Relaxed structures from a DFT study of the Ca vacancy on Al-terminated I4/mmm Al4Ca(112)

They can include metastable forms and reference structures, such as a clean host or a free molecule. Learned potentials proposed many of the starting structures, and made any amorphous part.

A slab (Al64Ca15), relaxed in r2SCAN with the first 36 atoms held:
79
Lattice="12.2559 6.3798 0 0 12.7596 0 0 0 24" pbc="T T F"
Al 0 3.298 6.5
Al 6.128 3.298 6.5
Al 0 9.678 6.5
Al 6.128 9.678 6.5
Al 1.532 1.225 7.111
Ca 3.064 4.415 7.111
Al 1.532 7.604 7.111
Al 4.596 7.604 7.111
Al 7.66 7.604 7.111
Al 10.724 7.604 7.111
Ca 3.064 10.794 7.111
Ca 9.192 10.794 7.111
Al 4.596 13.984 7.111
Al 7.66 13.984 7.111
Al 10.724 13.984 7.111
Ca 9.192 17.174 7.111
Al 0 5.531 7.723
Al 6.128 5.531 7.723
Al 0 11.911 7.723
Al 6.128 11.911 7.723
Al 3.064 1.827 9.188
Al 3.064 8.206 9.188
Al 9.192 8.206 9.188
Al 9.192 14.586 9.188
Ca 0 2.943 9.799
Al 1.532 6.133 9.799
Al 4.596 6.133 9.799
Al 7.66 6.133 9.799
Al 10.724 6.133 9.799
Ca 0 9.323 9.799
Ca 6.128 9.323 9.799
Al 1.532 12.513 9.799
Al 4.596 12.513 9.799
Al 7.66 12.513 9.799
Al 10.724 12.513 9.799
Ca 6.128 15.703 9.799
Al 3.06 4.083 10.428
Al 3.063 10.461 10.422
Al 9.196 10.463 10.428
Al 9.194 16.841 10.423
Al 0.001 0.396 11.928
Al 0 6.771 11.908
Al 6.138 6.79 11.897
Al 6.12 13.169 11.897
Ca 3.063 7.916 12.448
Ca 9.208 7.921 12.447
Ca 3.05 14.301 12.447
Ca 9.194 14.296 12.448
Al 1.613 4.775 12.589
Al 4.52 4.798 12.57
Al 7.772 4.802 12.589
Al 1.606 11.166 12.575
Al 4.486 11.181 12.588
Al 7.739 11.178 12.57
Al 10.645 11.154 12.588
Al 10.652 17.546 12.575
Al 0.001 9.089 13.003
Al 6.127 9.111 13.005
Al 6.131 15.49 13.005
Al 0.001 2.689 13.074
Al 3.095 5.464 14.847
Al 9.274 5.501 14.834
Al 9.165 11.844 14.847
Al 2.986 11.881 14.833
Ca 6.163 6.644 15.108
Ca 0.002 6.653 15.129
Al 4.722 9.858 15.149
Ca 6.097 13.024 15.107
Al 7.537 16.237 15.149
Al 1.355 3.482 15.202
Al 4.832 3.458 15.207
Al 1.377 9.805 15.162
Al 7.427 9.839 15.207
Al 10.906 9.863 15.202
Al 10.884 16.185 15.164
Al 3.067 1.6 15.666
Al 3.085 7.912 15.688
Al 9.192 7.981 15.665
Al 9.176 14.292 15.687
